Relaxed structures from a DFT study of these cases:
- trimethylaluminium adsorbed on amorphous HfO2 with 6.7 OH per nm²
- the reaction O-H* + AlMe3 → O-AlMe2* + CH4 (AlMe3 = trimethylaluminium) on amorphous HfO2 with 6.7 OH per nm²
- the reaction AlMe3 → AlMe2* + Me* (AlMe3 = trimethylaluminium) on amorphous HfO2 with 6.7 OH per nm²

They can include metastable forms and reference structures, such as a clean host or a free molecule. Learned potentials proposed many of the starting structures, and made any amorphous part.

A slab (AlC3H23Hf28O63), relaxed in r2SCAN+rVV10 with the first 49 atoms held:
118
Lattice="11.0452 0 0 -0.3012 10.8186 0 0 0 32.5" pbc="T T F"
H 3.936 6.808 6
O 4.146 7.474 6.655
H 0.503 1.544 7.021
H 2.618 3.776 7.006
O 1.034 0.885 7.479
O 1.971 3.436 7.627
H 6.892 8.544 7.691
O 1.544 9.102 7.87
O 9.528 8.735 8.066
Hf 3.057 7.979 8.209
H 4.377 10.627 8.22
O 2.018 6.307 8.3
O 4.565 9.685 8.312
O 6.901 8.256 8.61
Hf -0.088 9.996 8.558
O 10.165 4.413 8.75
Hf 2.333 1.742 8.914
O 4.261 1.958 8.916
Hf 1.026 4.792 8.981
H 6.879 6.044 8.958
O 9.872 0.572 9.287
O 6.962 5.309 9.578
O 7.57 2.533 9.751
Hf 8.725 8.243 9.782
O 1.72 0.124 9.932
Hf 5.617 9.168 10.042
O 1.548 3.061 10.13
Hf 8.717 4.309 10.109
O 3.958 7.954 10.117
Hf 5.618 2.347 10.356
O 9.403 6.454 10.39
O 10.53 9.066 10.431
O 5.564 0.263 10.567
Hf 8.797 1.012 10.78
O 7.66 9.826 10.836
O 0.983 5.385 10.872
O 5.046 4.194 10.951
O 6.887 7.56 10.973
O 9.74 2.813 11.216
Hf 6.206 5.764 11.69
O 1.466 8.172 11.661
Hf 0.732 10.249 11.7
Hf -0.152 6.857 11.828
Hf 0.517 3.438 11.92
O 7.726 4.499 11.956
O 4.279 2.08 12.061
O 6.846 1.814 12.203
Hf 3.387 7.977 12.179
O 5.192 9.052 12.168
O 9.954 0.172 12.258
O 0.98 1.477 12.334
O 4.171 6.115 12.325
Hf 5.163 0.303 12.644
O 10.292 5.039 12.587
O 2.796 10.182 12.551
Hf 4.019 4.005 12.759
O 9.401 8.099 12.821
Hf 7.384 8.685 12.759
O 2.083 3.873 13.159
O 6.753 6.867 13.462
O 6.702 10.448 13.507
Hf 7.47 3.12 13.603
O 5.772 4.259 13.585
O 0.447 9.902 13.727
O 0.402 6.86 13.91
Hf 10.78 1.064 13.981
O -0.078 3.154 14.217
O 3.02 8.112 14.243
O 8.849 1.733 14.294
O 4.438 0.134 14.538
Hf 10.243 5.146 14.571
O 8.28 4.714 14.802
H 5.737 4.947 14.839
Hf 10.165 8.6 14.781
Hf 2.247 10.088 14.759
O 7.891 8.722 14.909
O 6.513 1.862 15.014
O 3.194 5.21 14.997
O 1.564 1.229 15.062
Hf 7.9 0.137 15.17
Hf 1.857 3.327 15.159
O 3.896 2.882 15.278
O 9.609 10.516 15.346
Hf 7.472 6.641 15.365
Hf 1.932 6.803 15.372
O 9.492 6.82 15.611
O 0.752 5.04 15.817
O 5.831 5.384 15.764
O 0.991 8.623 15.853
Hf 4.91 1.349 16.08
O 3.109 10.703 16.702
O 6.585 0.09 16.791
Hf 4.191 4.687 16.776
O 2.375 3.589 17.237
O 2.972 6.468 17.16
O 6.891 7.225 17.265
H 6.236 10.227 17.485
H 2.53 10.727 17.47
O 5.081 2.854 17.572
H 6.152 6.654 17.608
H 1.7 4.131 17.662
H 9.804 8.61 17.796
H 8.917 10.13 17.78
H 3.18 6.94 17.97
C 9.052 9.199 18.338
H 5.624 2.874 18.361
O 5.022 5.588 18.396
H 4.972 9.223 18.552
Al 7.432 8.154 18.805
H 5.633 5.265 19.062
C 5.795 9.233 19.281
H 9.542 9.495 19.275
H 5.963 10.278 19.568
H 8.352 5.875 19.676
C 7.777 6.701 20.114
H 5.378 8.753 20.174
H 6.863 6.272 20.543
H 8.362 7.053 20.971

A slab (AlC3H23Hf28O63), relaxed in r2SCAN+rVV10 with the first 49 atoms held:
118
Lattice="11.0452 0 0 -0.3012 10.8186 0 0 0 32.5" pbc="T T F"
H 3.936 6.808 6
O 4.146 7.474 6.655
H 0.503 1.544 7.021
H 2.618 3.776 7.006
O 1.034 0.885 7.479
O 1.971 3.436 7.627
H 6.892 8.544 7.691
O 1.544 9.102 7.87
O 9.528 8.735 8.066
Hf 3.057 7.979 8.209
H 4.377 10.627 8.22
O 2.018 6.307 8.3
O 4.565 9.685 8.312
O 6.901 8.256 8.61
Hf -0.088 9.996 8.558
O 10.165 4.413 8.75
Hf 2.333 1.742 8.914
O 4.261 1.958 8.916
Hf 1.026 4.792 8.981
H 6.879 6.044 8.958
O 9.872 0.572 9.287
O 6.962 5.309 9.578
O 7.57 2.533 9.751
Hf 8.725 8.243 9.782
O 1.72 0.124 9.932
Hf 5.617 9.168 10.042
O 1.548 3.061 10.13
Hf 8.717 4.309 10.109
O 3.958 7.954 10.117
Hf 5.618 2.347 10.356
O 9.403 6.454 10.39
O 10.53 9.066 10.431
O 5.564 0.263 10.567
Hf 8.797 1.012 10.78
O 7.66 9.826 10.836
O 0.983 5.385 10.872
O 5.046 4.194 10.951
O 6.887 7.56 10.973
O 9.74 2.813 11.216
Hf 6.206 5.764 11.69
O 1.466 8.172 11.661
Hf 0.732 10.249 11.7
Hf -0.152 6.857 11.828
Hf 0.517 3.438 11.92
O 7.726 4.499 11.956
O 4.279 2.08 12.061
O 6.846 1.814 12.203
Hf 3.387 7.977 12.179
O 5.192 9.052 12.168
O 9.961 0.168 12.26
O 0.984 1.48 12.341
O 4.172 6.116 12.332
O 2.798 10.183 12.55
Hf 5.15 0.299 12.635
O 10.292 5.038 12.589
Hf 4.027 3.994 12.781
O 9.403 8.101 12.808
Hf 7.378 8.684 12.754
O 2.081 3.903 13.155
O 6.753 6.874 13.458
O 6.692 10.452 13.499
Hf 7.479 3.13 13.597
O 5.788 4.273 13.592
O 0.452 9.91 13.73
O 0.402 6.868 13.905
Hf 10.785 1.062 13.986
O -0.074 3.151 14.216
O 3.021 8.124 14.245
O 8.855 1.728 14.267
O 4.435 0.168 14.53
Hf 10.253 5.149 14.572
O 8.294 4.714 14.812
H 5.734 4.982 14.846
Hf 10.165 8.605 14.755
Hf 2.256 10.097 14.766
O 7.906 8.733 14.886
O 3.213 5.233 15.004
Hf 7.895 0.145 15.148
O 1.566 1.228 15.07
O 6.554 1.879 15.068
Hf 1.861 3.324 15.147
O 3.903 2.884 15.166
Hf 7.488 6.643 15.373
Hf 1.926 6.813 15.372
O 9.607 10.515 15.383
O 9.513 6.835 15.615
O 0.767 5.039 15.805
O 5.823 5.426 15.767
O 0.99 8.631 15.856
Hf 4.902 1.399 16.065
O 3.15 10.703 16.699
O 6.235 10.813 16.748
Hf 4.176 4.76 16.779
O 2.431 3.548 17.192
O 2.939 6.483 17.169
H 6.04 9.968 17.172
O 7.013 7.233 17.258
O 5.088 2.919 17.529
H 2.662 10.617 17.523
H 1.793 3.989 17.765
H 7.657 7.663 17.825
H 3.071 7.023 17.968
H 5.929 6.217 18.059
H 5.665 3.047 18.287
O 5.201 5.617 18.375
H 4.41 8.594 18.728
H 2.757 8.312 19.283
C 3.814 8.12 19.52
H 1.984 5.253 19.591
H 3.11 3.922 19.896
Al 4.404 6.231 19.957
C 2.877 4.962 20.158
H 4.001 8.707 20.427
H 6.686 6.803 21.039
H 2.561 4.934 21.207
C 5.822 6.19 21.322
H 6.203 5.18 21.507
H 5.479 6.574 22.289

A slab (AlC3H23Hf28O63), relaxed in r2SCAN+rVV10 with the first 49 atoms held:
118
Lattice="11.0452 0 0 -0.3012 10.8186 0 0 0 32.5" pbc="T T F"
H 3.936 6.808 6
O 4.146 7.474 6.655
H 0.503 1.544 7.021
H 2.618 3.776 7.006
O 1.034 0.885 7.479
O 1.971 3.436 7.627
H 6.892 8.544 7.691
O 1.544 9.102 7.87
O 9.528 8.735 8.066
Hf 3.057 7.979 8.209
H 4.377 10.627 8.22
O 2.018 6.307 8.3
O 4.565 9.685 8.312
O 6.901 8.256 8.61
Hf -0.088 9.996 8.558
O 10.165 4.413 8.75
Hf 2.333 1.742 8.914
O 4.261 1.958 8.916
Hf 1.026 4.792 8.981
H 6.879 6.044 8.958
O 9.872 0.572 9.287
O 6.962 5.309 9.578
O 7.57 2.533 9.751
Hf 8.725 8.243 9.782
O 1.72 0.124 9.932
Hf 5.617 9.168 10.042
O 1.548 3.061 10.13
Hf 8.717 4.309 10.109
O 3.958 7.954 10.117
Hf 5.618 2.347 10.356
O 9.403 6.454 10.39
O 10.53 9.066 10.431
O 5.564 0.263 10.567
Hf 8.797 1.012 10.78
O 7.66 9.826 10.836
O 0.983 5.385 10.872
O 5.046 4.194 10.951
O 6.887 7.56 10.973
O 9.74 2.813 11.216
Hf 6.206 5.764 11.69
O 1.466 8.172 11.661
Hf 0.732 10.249 11.7
Hf -0.152 6.857 11.828
Hf 0.517 3.438 11.92
O 7.726 4.499 11.956
O 4.279 2.08 12.061
O 6.846 1.814 12.203
Hf 3.387 7.977 12.179
O 5.192 9.052 12.168
O 9.939 0.157 12.276
O 0.971 1.476 12.331
O 4.181 6.114 12.336
O 2.775 10.166 12.537
Hf 5.177 0.304 12.641
O 10.298 5.04 12.593
Hf 4.031 3.996 12.777
O 9.404 8.082 12.786
Hf 7.391 8.736 12.755
O 2.086 3.883 13.156
O 6.744 6.916 13.476
O 6.672 10.463 13.549
Hf 7.479 3.105 13.62
O 5.786 4.249 13.602
O 0.419 9.908 13.731
O 0.37 6.877 13.929
Hf 10.791 1.073 13.97
O -0.084 3.15 14.204
O 3.002 8.109 14.241
O 8.855 1.682 14.273
O 4.381 0.171 14.495
Hf 10.21 5.141 14.576
Hf 2.234 10.077 14.747
O 8.273 4.674 14.797
Hf 10.165 8.546 14.751
O 8.011 8.826 14.843
H 5.82 4.817 14.929
O 1.558 1.236 15.049
O 3.209 5.218 15.014
O 6.524 1.855 15.068
Hf 7.9 0.154 15.244
Hf 1.858 3.326 15.15
O 3.888 2.869 15.25
Hf 7.384 6.682 15.361
Hf 1.927 6.795 15.384
O 9.735 10.536 15.539
O 9.425 6.814 15.61
O 0.74 5.04 15.805
O 5.902 5.263 15.849
O 0.975 8.608 15.862
Hf 4.879 1.31 16.071
O 6.076 10.62 16.629
O 3.074 10.682 16.678
Hf 4.185 4.676 16.799
O 6.429 7.707 16.789
H 5.965 9.67 16.844
H 7.905 1.92 16.933
O 2.363 3.575 17.225
O 2.937 6.451 17.178
H 9.499 2.432 17.335
C 8.811 1.583 17.45
H 5.874 7.207 17.409
H 2.442 10.79 17.401
Al 9.784 10.814 17.397
O 5.04 2.804 17.578
H 1.686 4.106 17.66
H 1.322 1.305 17.779
H 8.133 8.779 17.9
H 3.12 6.91 18.001
H 9.824 8.309 18.028
C 9.122 9.137 18.189
C 0.706 0.557 18.282
H 5.503 2.805 18.417
H 8.515 1.556 18.507
O 4.918 5.556 18.463
H 1.003 10.479 18.495
H 5.678 5.26 18.965
H 0.45 0.974 19.264
H 9.094 9.293 19.276

A slab (AlC3H23Hf28O63), relaxed in r2SCAN+rVV10 with the first 49 atoms held:
118
Lattice="11.0452 0 0 -0.3012 10.8186 0 0 0 32.5" pbc="T T F"
H 3.936 6.808 6
O 4.146 7.474 6.655
H 0.503 1.544 7.021
H 2.618 3.776 7.006
O 1.034 0.885 7.479
O 1.971 3.436 7.627
H 6.892 8.544 7.691
O 1.544 9.102 7.87
O 9.528 8.735 8.066
Hf 3.057 7.979 8.209
H 4.377 10.627 8.22
O 2.018 6.307 8.3
O 4.565 9.685 8.312
O 6.901 8.256 8.61
Hf -0.088 9.996 8.558
O 10.165 4.413 8.75
Hf 2.333 1.742 8.914
O 4.261 1.958 8.916
Hf 1.026 4.792 8.981
H 6.879 6.044 8.958
O 9.872 0.572 9.287
O 6.962 5.309 9.578
O 7.57 2.533 9.751
Hf 8.725 8.243 9.782
O 1.72 0.124 9.932
Hf 5.617 9.168 10.042
O 1.548 3.061 10.13
Hf 8.717 4.309 10.109
O 3.958 7.954 10.117
Hf 5.618 2.347 10.356
O 9.403 6.454 10.39
O 10.53 9.066 10.431
O 5.564 0.263 10.567
Hf 8.797 1.012 10.78
O 7.66 9.826 10.836
O 0.983 5.385 10.872
O 5.046 4.194 10.951
O 6.887 7.56 10.973
O 9.74 2.813 11.216
Hf 6.206 5.764 11.69
O 1.466 8.172 11.661
Hf 0.732 10.249 11.7
Hf -0.152 6.857 11.828
Hf 0.517 3.438 11.92
O 7.726 4.499 11.956
O 4.279 2.08 12.061
O 6.846 1.814 12.203
Hf 3.387 7.977 12.179
O 5.192 9.052 12.168
O 9.955 0.171 12.258
O 0.981 1.477 12.334
O 4.171 6.115 12.324
Hf 5.162 0.302 12.643
O 10.292 5.038 12.586
O 2.796 10.182 12.553
Hf 4.019 4.005 12.759
O 9.403 8.1 12.822
Hf 7.387 8.685 12.757
O 2.084 3.873 13.159
O 6.754 6.867 13.462
O 6.703 10.448 13.5
Hf 7.47 3.122 13.602
O 5.771 4.259 13.587
O 0.446 9.903 13.728
O 0.403 6.859 13.91
Hf 10.783 1.065 13.981
O -0.075 3.153 14.217
O 3.025 8.111 14.242
O 8.851 1.735 14.285
O 4.441 0.134 14.54
Hf 10.243 5.144 14.57
O 8.28 4.712 14.802
H 5.735 4.952 14.842
Hf 10.168 8.601 14.787
Hf 2.249 10.087 14.76
O 7.894 8.725 14.906
O 6.518 1.861 15.02
O 3.197 5.207 14.997
O 1.566 1.227 15.064
Hf 7.9 0.141 15.159
Hf 1.86 3.327 15.16
O 3.898 2.878 15.279
Hf 7.472 6.642 15.364
Hf 1.934 6.8 15.369
O 9.608 10.52 15.354
O 9.491 6.818 15.603
O 0.753 5.039 15.816
O 5.83 5.389 15.766
O 0.999 8.624 15.849
Hf 4.914 1.35 16.082
O 3.115 10.702 16.706
O 6.593 0.072 16.786
Hf 4.192 4.689 16.781
O 2.376 3.587 17.238
O 2.963 6.463 17.16
O 6.895 7.239 17.265
H 6.257 10.205 17.473
H 2.535 10.729 17.474
O 5.086 2.855 17.573
H 6.139 6.692 17.603
H 9.319 9.598 17.599
H 1.702 4.128 17.664
H 3.161 6.931 17.976
H 10.052 8.04 17.972
C 9.347 8.793 18.342
H 5.612 2.877 18.374
O 5.012 5.594 18.398
Al 7.601 8.005 18.837
H 5.234 9.249 18.899
H 5.649 5.298 19.052
H 9.819 9.238 19.226
C 6.194 9.312 19.433
H 8.047 5.525 19.532
H 6.487 10.368 19.463
C 7.728 6.436 20.056
H 5.947 9.057 20.471
H 6.787 6.21 20.574
H 8.465 6.593 20.85

A slab (AlC3H23Hf28O63), relaxed in r2SCAN+rVV10 with the first 49 atoms held:
118
Lattice="11.0452 0 0 -0.3012 10.8186 0 0 0 32.5" pbc="T T F"
H 3.936 6.808 6
O 4.146 7.474 6.655
H 0.503 1.544 7.021
H 2.618 3.776 7.006
O 1.034 0.885 7.479
O 1.971 3.436 7.627
H 6.892 8.544 7.691
O 1.544 9.102 7.87
O 9.528 8.735 8.066
Hf 3.057 7.979 8.209
H 4.377 10.627 8.22
O 2.018 6.307 8.3
O 4.565 9.685 8.312
O 6.901 8.256 8.61
Hf -0.088 9.996 8.558
O 10.165 4.413 8.75
Hf 2.333 1.742 8.914
O 4.261 1.958 8.916
Hf 1.026 4.792 8.981
H 6.879 6.044 8.958
O 9.872 0.572 9.287
O 6.962 5.309 9.578
O 7.57 2.533 9.751
Hf 8.725 8.243 9.782
O 1.72 0.124 9.932
Hf 5.617 9.168 10.042
O 1.548 3.061 10.13
Hf 8.717 4.309 10.109
O 3.958 7.954 10.117
Hf 5.618 2.347 10.356
O 9.403 6.454 10.39
O 10.53 9.066 10.431
O 5.564 0.263 10.567
Hf 8.797 1.012 10.78
O 7.66 9.826 10.836
O 0.983 5.385 10.872
O 5.046 4.194 10.951
O 6.887 7.56 10.973
O 9.74 2.813 11.216
Hf 6.206 5.764 11.69
O 1.466 8.172 11.661
Hf 0.732 10.249 11.7
Hf -0.152 6.857 11.828
Hf 0.517 3.438 11.92
O 7.726 4.499 11.956
O 4.279 2.08 12.061
O 6.846 1.814 12.203
Hf 3.387 7.977 12.179
O 5.192 9.052 12.168
O 9.937 0.157 12.277
O 0.969 1.474 12.33
O 4.18 6.114 12.335
O 2.776 10.166 12.536
Hf 5.175 0.304 12.642
O 10.298 5.039 12.592
Hf 4.03 3.999 12.776
O 9.404 8.082 12.786
Hf 7.391 8.736 12.755
O 2.086 3.878 13.155
O 6.743 6.916 13.476
O 6.671 10.462 13.55
Hf 7.477 3.104 13.621
O 5.784 4.247 13.603
O 0.419 9.906 13.731
O 0.37 6.876 13.928
Hf 10.791 1.072 13.971
O -0.084 3.149 14.204
O 3.003 8.107 14.24
O 8.855 1.682 14.276
O 4.38 0.171 14.496
Hf 10.209 5.139 14.576
Hf 2.234 10.077 14.747
O 8.272 4.673 14.796
Hf 10.166 8.544 14.751
O 8.011 8.826 14.843
H 5.817 4.818 14.931
O 1.559 1.234 15.046
O 3.208 5.211 15.012
O 6.523 1.853 15.069
Hf 7.901 0.152 15.245
Hf 1.859 3.327 15.152
O 3.887 2.866 15.264
Hf 7.383 6.681 15.361
Hf 1.93 6.792 15.383
O 9.737 10.535 15.539
O 9.423 6.813 15.608
O 0.739 5.041 15.805
O 5.9 5.263 15.851
O 0.976 8.606 15.86
Hf 4.88 1.305 16.075
O 6.073 10.613 16.626
O 3.072 10.678 16.679
Hf 4.186 4.669 16.802
O 6.426 7.709 16.788
H 5.966 9.663 16.841
H 7.917 1.923 16.917
O 2.358 3.578 17.229
O 2.942 6.45 17.174
H 9.486 2.397 17.43
H 5.875 7.21 17.409
H 2.44 10.786 17.401
Al 9.785 10.796 17.398
C 8.787 1.55 17.468
O 5.043 2.798 17.582
H 1.682 4.113 17.662
H 1.312 1.308 17.78
H 8.149 8.752 17.904
H 3.122 6.905 18
H 9.843 8.284 18.012
C 9.142 9.11 18.183
C 0.702 0.555 18.282
H 5.506 2.798 18.422
H 8.432 1.478 18.505
O 4.91 5.544 18.469
H 1.007 10.483 18.496
H 5.656 5.243 18.991
H 0.442 0.969 19.264
H 9.126 9.262 19.271

A slab (AlC3H23Hf28O63), relaxed in r2SCAN+rVV10 with the first 49 atoms held:
118
Lattice="11.0452 0 0 -0.3012 10.8186 0 0 0 32.5" pbc="T T F"
H 3.936 6.808 6
O 4.146 7.474 6.655
H 0.503 1.544 7.021
H 2.618 3.776 7.006
O 1.034 0.885 7.479
O 1.971 3.436 7.627
H 6.892 8.544 7.691
O 1.544 9.102 7.87
O 9.528 8.735 8.066
Hf 3.057 7.979 8.209
H 4.377 10.627 8.22
O 2.018 6.307 8.3
O 4.565 9.685 8.312
O 6.901 8.256 8.61
Hf -0.088 9.996 8.558
O 10.165 4.413 8.75
Hf 2.333 1.742 8.914
O 4.261 1.958 8.916
Hf 1.026 4.792 8.981
H 6.879 6.044 8.958
O 9.872 0.572 9.287
O 6.962 5.309 9.578
O 7.57 2.533 9.751
Hf 8.725 8.243 9.782
O 1.72 0.124 9.932
Hf 5.617 9.168 10.042
O 1.548 3.061 10.13
Hf 8.717 4.309 10.109
O 3.958 7.954 10.117
Hf 5.618 2.347 10.356
O 9.403 6.454 10.39
O 10.53 9.066 10.431
O 5.564 0.263 10.567
Hf 8.797 1.012 10.78
O 7.66 9.826 10.836
O 0.983 5.385 10.872
O 5.046 4.194 10.951
O 6.887 7.56 10.973
O 9.74 2.813 11.216
Hf 6.206 5.764 11.69
O 1.466 8.172 11.661
Hf 0.732 10.249 11.7
Hf -0.152 6.857 11.828
Hf 0.517 3.438 11.92
O 7.726 4.499 11.956
O 4.279 2.08 12.061
O 6.846 1.814 12.203
Hf 3.387 7.977 12.179
O 5.192 9.052 12.168
O 9.955 0.171 12.258
O 0.98 1.477 12.334
O 4.171 6.115 12.325
Hf 5.162 0.303 12.643
O 10.292 5.038 12.586
O 2.796 10.182 12.551
Hf 4.02 4.005 12.76
O 9.401 8.099 12.82
Hf 7.384 8.686 12.758
O 2.084 3.873 13.159
O 6.753 6.867 13.461
O 6.701 10.448 13.506
Hf 7.471 3.121 13.602
O 5.773 4.26 13.585
O 0.448 9.902 13.727
O 0.402 6.86 13.91
Hf 10.781 1.064 13.981
O -0.077 3.154 14.216
O 3.021 8.113 14.243
O 8.85 1.733 14.291
O 4.436 0.138 14.537
Hf 10.243 5.146 14.571
O 8.281 4.714 14.8
H 5.739 4.946 14.841
Hf 10.165 8.6 14.781
Hf 2.247 10.088 14.76
O 7.892 8.723 14.906
O 6.515 1.863 15.015
O 3.196 5.211 14.997
O 1.565 1.228 15.062
Hf 7.9 0.138 15.167
Hf 1.858 3.326 15.159
O 3.897 2.883 15.276
O 9.608 10.516 15.345
Hf 7.472 6.642 15.364
Hf 1.933 6.802 15.372
O 9.491 6.82 15.61
O 0.753 5.04 15.816
O 5.832 5.383 15.766
O 0.992 8.623 15.853
Hf 4.913 1.351 16.08
O 3.118 10.699 16.703
O 6.588 0.09 16.791
Hf 4.191 4.689 16.778
O 2.376 3.589 17.237
O 2.969 6.468 17.16
O 6.879 7.24 17.257
H 6.239 10.226 17.483
H 2.563 10.706 17.489
O 5.083 2.856 17.571
H 6.14 6.67 17.598
H 1.701 4.129 17.665
H 9.816 8.562 17.795
H 8.947 10.094 17.789
H 3.176 6.938 17.973
C 9.075 9.159 18.344
H 5.623 2.877 18.363
O 5.016 5.59 18.399
H 4.991 9.227 18.585
Al 7.44 8.141 18.81
H 5.637 5.277 19.06
C 5.826 9.247 19.299
H 9.576 9.447 19.277
H 8.219 5.787 19.614
H 6.008 10.298 19.558
C 7.745 6.655 20.092
H 5.421 8.792 20.21
H 6.823 6.303 20.571
H 8.409 6.943 20.914

A slab (AlC2H19Hf28O63), relaxed in r2SCAN+rVV10 with the first 49 atoms held:
113
Lattice="11.0452 0 0 -0.3012 10.8186 0 0 0 32.5" pbc="T T F"
H 3.936 6.808 6
O 4.146 7.474 6.655
H 0.503 1.544 7.021
H 2.618 3.776 7.006
O 1.034 0.885 7.479
O 1.971 3.436 7.627
H 6.892 8.544 7.691
O 1.544 9.102 7.87
O 9.528 8.735 8.066
Hf 3.057 7.979 8.209
H 4.377 10.627 8.22
O 2.018 6.307 8.3
O 4.565 9.685 8.312
O 6.901 8.256 8.61
Hf -0.088 9.996 8.558
O 10.165 4.413 8.75
Hf 2.333 1.742 8.914
O 4.261 1.958 8.916
Hf 1.026 4.792 8.981
H 6.879 6.044 8.958
O 9.872 0.572 9.287
O 6.962 5.309 9.578
O 7.57 2.533 9.751
Hf 8.725 8.243 9.782
O 1.72 0.124 9.932
Hf 5.617 9.168 10.042
O 1.548 3.061 10.13
Hf 8.717 4.309 10.109
O 3.958 7.954 10.117
Hf 5.618 2.347 10.356
O 9.403 6.454 10.39
O 10.53 9.066 10.431
O 5.564 0.263 10.567
Hf 8.797 1.012 10.78
O 7.66 9.826 10.836
O 0.983 5.385 10.872
O 5.046 4.194 10.951
O 6.887 7.56 10.973
O 9.74 2.813 11.216
Hf 6.206 5.764 11.69
O 1.466 8.172 11.661
Hf 0.732 10.249 11.7
Hf -0.152 6.857 11.828
Hf 0.517 3.438 11.92
O 7.726 4.499 11.956
O 4.279 2.08 12.061
O 6.846 1.814 12.203
Hf 3.387 7.977 12.179
O 5.192 9.052 12.168
O 9.95 0.165 12.263
O 0.974 1.472 12.336
O 4.172 6.118 12.321
Hf 5.162 0.304 12.639
O 10.291 5.039 12.582
O 2.796 10.184 12.557
Hf 4.023 4.007 12.778
O 9.4 8.099 12.82
Hf 7.376 8.672 12.763
O 2.081 3.858 13.142
O 6.758 6.864 13.455
O 6.701 10.444 13.508
Hf 7.484 3.13 13.592
O 5.79 4.272 13.588
O 0.449 9.91 13.728
O 0.413 6.864 13.906
Hf 10.771 1.055 13.98
O -0.087 3.151 14.202
O 8.848 1.724 14.288
O 3.031 8.125 14.259
O 4.451 0.141 14.541
Hf 10.267 5.159 14.565
O 8.305 4.717 14.804
H 5.748 5.002 14.808
Hf 10.178 8.597 14.76
Hf 2.258 10.084 14.753
O 3.21 5.225 14.909
O 7.89 8.714 14.922
O 6.531 1.879 15.025
O 1.546 1.232 15.063
Hf 1.843 3.3 15.126
Hf 7.889 0.141 15.163
O 3.896 2.896 15.184
Hf 7.514 6.625 15.386
Hf 1.957 6.806 15.419
O 9.6 10.506 15.381
O 9.539 6.83 15.62
O 5.82 5.446 15.738
O 0.776 5.028 15.805
O 0.993 8.635 15.853
Hf 4.907 1.397 16.06
Hf 4.155 4.739 16.669
O 3.086 10.78 16.684
O 6.564 0.087 16.796
O 2.396 3.574 17.19
O 2.959 6.443 17.169
O 7.161 6.973 17.349
H 6.046 10.141 17.355
H 2.506 10.81 17.45
O 5.079 2.936 17.506
H 4.876 8.796 17.475
H 1.722 4.124 17.607
H 7.795 7.452 17.888
H 5.915 6.075 18.142
H 5.599 3.064 18.302
O 5.045 5.66 18.381
C 4.683 8.686 18.548
Al 3.766 6.949 18.716
H 4.127 9.561 18.89
H 5.642 8.658 19.077
H 2.354 5.441 20.255
C 2.653 6.496 20.259
H 1.73 7.083 20.284
H 3.161 6.672 21.212

A slab (AlC2H19Hf28O63), relaxed in r2SCAN+rVV10 with the first 49 atoms held:
113
Lattice="11.0452 0 0 -0.3012 10.8186 0 0 0 32.5" pbc="T T F"
H 3.936 6.808 6
O 4.146 7.474 6.655
H 0.503 1.544 7.021
H 2.618 3.776 7.006
O 1.034 0.885 7.479
O 1.971 3.436 7.627
H 6.892 8.544 7.691
O 1.544 9.102 7.87
O 9.528 8.735 8.066
Hf 3.057 7.979 8.209
H 4.377 10.627 8.22
O 2.018 6.307 8.3
O 4.565 9.685 8.312
O 6.901 8.256 8.61
Hf -0.088 9.996 8.558
O 10.165 4.413 8.75
Hf 2.333 1.742 8.914
O 4.261 1.958 8.916
Hf 1.026 4.792 8.981
H 6.879 6.044 8.958
O 9.872 0.572 9.287
O 6.962 5.309 9.578
O 7.57 2.533 9.751
Hf 8.725 8.243 9.782
O 1.72 0.124 9.932
Hf 5.617 9.168 10.042
O 1.548 3.061 10.13
Hf 8.717 4.309 10.109
O 3.958 7.954 10.117
Hf 5.618 2.347 10.356
O 9.403 6.454 10.39
O 10.53 9.066 10.431
O 5.564 0.263 10.567
Hf 8.797 1.012 10.78
O 7.66 9.826 10.836
O 0.983 5.385 10.872
O 5.046 4.194 10.951
O 6.887 7.56 10.973
O 9.74 2.813 11.216
Hf 6.206 5.764 11.69
O 1.466 8.172 11.661
Hf 0.732 10.249 11.7
Hf -0.152 6.857 11.828
Hf 0.517 3.438 11.92
O 7.726 4.499 11.956
O 4.279 2.08 12.061
O 6.846 1.814 12.203
Hf 3.387 7.977 12.179
O 5.192 9.052 12.168
O 9.951 0.164 12.262
O 0.975 1.472 12.336
O 4.172 6.118 12.321
Hf 5.162 0.304 12.639
O 10.291 5.038 12.582
O 2.797 10.184 12.557
Hf 4.024 4.007 12.779
O 9.4 8.099 12.82
Hf 7.376 8.672 12.763
O 2.082 3.858 13.142
O 6.759 6.864 13.455
O 6.701 10.444 13.508
Hf 7.484 3.13 13.592
O 5.791 4.272 13.588
O 0.45 9.91 13.728
O 0.412 6.864 13.905
Hf 10.771 1.055 13.979
O -0.086 3.151 14.201
O 8.849 1.724 14.287
O 3.031 8.124 14.259
O 4.451 0.142 14.54
Hf 10.267 5.158 14.565
O 8.305 4.717 14.804
H 5.749 5.002 14.808
Hf 10.178 8.596 14.76
Hf 2.258 10.084 14.753
O 3.21 5.225 14.908
O 7.889 8.714 14.922
O 6.532 1.879 15.026
O 1.547 1.231 15.062
Hf 1.843 3.3 15.126
Hf 7.89 0.141 15.163
O 3.897 2.896 15.182
Hf 7.514 6.626 15.387
Hf 1.957 6.805 15.419
O 9.6 10.506 15.381
O 9.539 6.83 15.62
O 5.82 5.446 15.738
O 0.776 5.028 15.804
O 0.994 8.635 15.852
Hf 4.907 1.397 16.06
Hf 4.156 4.739 16.669
O 3.088 10.779 16.684
O 6.564 0.087 16.796
O 2.396 3.575 17.19
O 2.959 6.443 17.168
O 7.161 6.974 17.35
H 6.045 10.141 17.354
O 5.08 2.937 17.505
H 4.882 8.793 17.481
H 2.515 10.8 17.455
H 1.721 4.124 17.608
H 7.794 7.451 17.891
H 5.914 6.076 18.142
H 5.602 3.067 18.3
O 5.044 5.66 18.382
C 4.681 8.685 18.553
Al 3.765 6.948 18.717
H 4.121 9.56 18.888
H 5.636 8.661 19.089
H 2.355 5.433 20.252
C 2.647 6.49 20.256
H 1.719 7.07 20.273
H 3.148 6.671 21.211
